Relaxed structures: Cmce Ga(111) on R-3m LaCuO2(11-20)

3 cells of Ga(111) on 2 of LaCuO2(11-20), with [11-2] along [1-10-1]; the film is strained by +0.8% and −4.7% in the plane and +1.6% along its normal. The learned potential PET-MAD placed the film on the substrate, for up to three pairs of terminations. DFT then relaxed up to 6 Å on each side of the interface, with the rest of the substrate held and the rest of the film rigid, and the same atoms of each slab alone.

The interface (Cu20Ga48La20O40), relaxed in r2SCAN+rVV10:
128
Lattice="6.0539 0 0 1.2031 12.356 0 0 0 43.2" pbc="T T F"
La 4.846 3.089 7.025
La 2.421 9.267 7.025
O 4.592 0.851 7.117
O 5.08 5.321 7.111
O 2.166 7.029 7.117
O 2.655 11.498 7.111
Cu 3.021 -0.001 7.176
Cu 6.65 6.177 7.176
O 6.18 2.484 8.82
Cu 1.815 3.084 8.849
O 3.503 3.688 8.817
La 3.621 6.175 8.77
O 3.755 8.662 8.82
Cu 5.444 9.262 8.849
O 1.078 9.866 8.817
La 7.249 12.353 8.77
Cu 3.025 0 10.745
O 4.971 5.516 10.748
Cu 6.654 6.178 10.745
O 2.546 11.694 10.748
O 4.707 0.663 10.753
La 4.844 3.09 10.779
O 2.282 6.841 10.753
La 2.419 9.268 10.779
La 0 0 12.658
O 6.193 2.431 12.658
Cu 1.814 3.089 12.658
O 3.489 3.747 12.658
La 3.629 6.178 12.658
O 3.768 8.609 12.658
Cu 5.443 9.267 12.658
O 1.064 9.925 12.658
Cu 3.027 0 14.573
O 4.702 0.657 14.573
La 4.841 3.089 14.573
O 4.981 5.52 14.573
Cu 0.602 6.178 14.573
O 2.276 6.835 14.573
La 2.416 9.267 14.573
O 2.555 11.698 14.573
La 0 0 16.489
O 6.193 2.432 16.489
Cu 1.814 3.089 16.489
O 3.489 3.747 16.489
La 3.629 6.178 16.489
O 3.768 8.609 16.489
Cu 5.443 9.267 16.489
O 1.064 9.925 16.489
Cu 3.027 0 18.405
O 4.702 0.657 18.405
La 4.841 3.089 18.405
O 4.981 5.52 18.405
Cu 0.602 6.178 18.405
O 2.276 6.835 18.405
La 2.416 9.267 18.405
O 2.555 11.698 18.405
O 3.398 3.758 20.246
La 0.025 0.01 20.328
Cu 1.721 3.118 20.302
La 3.643 6.171 20.303
O 1.022 9.937 20.307
O 6.116 2.437 20.369
O 3.732 8.623 20.357
Cu 5.4 9.291 20.375
O 5.04 5.451 22.201
Cu 0.657 6.101 22.222
O 4.747 0.534 22.28
La 4.6 2.998 22.251
O 2.312 6.803 22.259
La 2.314 9.236 22.252
O 2.545 11.681 22.308
Cu 4.263 12.239 22.406
O 3.071 4.003 23.646
Cu 5.402 9.36 23.866
La 3.726 6.121 24.022
O 3.773 8.615 24.027
La 0.051 0.03 24.148
Cu 1.489 3.296 24.087
O 5.91 2.468 24.232
O 1.012 9.968 24.2
Ga 3.135 0.683 25.733
Ga 3.944 8.962 26.022
Ga 5.199 2.551 26.073
Ga 6.887 9.527 26.171
Ga 1.613 4.847 26.406
Ga 5.201 4.954 26.982
Ga 2.806 11.088 27.015
Ga 3.563 6.765 27.118
Ga 0.935 1.239 27.199
Ga 1.024 7.247 27.227
Ga 2.883 2.929 27.348
Ga 5.369 11.217 27.279
Ga 1.34 11.878 29.074
Ga 4.591 3.606 29.205
Ga 6.369 5.527 29.324
Ga 2.916 7.732 29.304
Ga 4.668 9.664 29.401
Ga 1.961 1.468 29.61
Ga 6.49 8.073 29.949
Ga 2.131 4.015 29.983
Ga 4.96 12.185 29.967
Ga 2.211 9.992 30.439
Ga 5.497 1.711 30.481
Ga 3.908 5.845 30.521
Ga 1.435 2.38 32.08
Ga 5.872 6.499 32.08
Ga 4.255 10.618 32.08
Ga 4.825 0.138 32.501
Ga 3.208 4.257 32.501
Ga 1.591 8.375 32.501
Ga 5.046 2.723 33.094
Ga 3.429 6.841 33.094
Ga 1.812 10.96 33.094
Ga 2.337 0.502 33.418
Ga 0.72 4.621 33.418
Ga 5.157 8.739 33.418
Ga 4.4 1.029 35.015
Ga 2.783 5.148 35.015
Ga 1.166 9.267 35.015
Ga 6.204 3.002 35.658
Ga 4.587 7.12 35.658
Ga 2.97 11.239 35.658
Ga 1.936 1.35 35.968
Ga 6.373 5.469 35.968
Ga 4.756 9.587 35.968
Ga 3.725 3.225 36.221
Ga 2.108 7.343 36.221
Ga 6.545 11.462 36.221

The strained slab of Cmce Ga(111) alone (Ga48), relaxed in r2SCAN+rVV10:
48
Lattice="6.0539 0 0 1.2031 12.356 0 0 0 24" pbc="T T F"
Ga 3.381 0.933 6.821
Ga 1.694 4.851 7.523
Ga 5.179 2.707 7.592
Ga 3.463 6.841 7.556
Ga 6.178 9.164 7.628
Ga 1.917 10.995 7.676
Ga 0.947 1.074 7.825
Ga 3.666 9.297 7.78
Ga 5.24 5.193 7.914
Ga 5.371 11.48 8.382
Ga 2.736 2.875 8.522
Ga 1.015 7.094 8.508
Ga 4.71 3.622 10.139
Ga 3.078 7.726 10.091
Ga 1.416 11.838 10.146
Ga 4.827 9.645 10.404
Ga 1.962 1.359 10.535
Ga 6.434 5.511 10.529
Ga 2.211 3.94 10.98
Ga 6.643 8.092 11.02
Ga 5.014 12.176 11.018
Ga 2.362 9.954 11.435
Ga 5.559 1.716 11.459
Ga 3.945 5.86 11.455
Ga 1.53 2.356 13.079
Ga 5.967 6.475 13.079
Ga 4.35 10.594 13.079
Ga 4.92 0.114 13.5
Ga 3.303 4.232 13.5
Ga 1.686 8.351 13.5
Ga 5.142 2.698 14.093
Ga 3.525 6.817 14.093
Ga 1.908 10.936 14.093
Ga 2.432 0.478 14.418
Ga 0.815 4.596 14.418
Ga 5.252 8.715 14.418
Ga 4.495 1.005 16.015
Ga 2.878 5.124 16.015
Ga 1.261 9.242 16.015
Ga 6.299 2.977 16.657
Ga 4.682 7.096 16.657
Ga 3.065 11.215 16.657
Ga 2.031 1.326 16.967
Ga 6.468 5.444 16.967
Ga 4.851 9.563 16.967
Ga 3.821 3.2 17.22
Ga 2.204 7.319 17.22
Ga 6.641 11.438 17.22
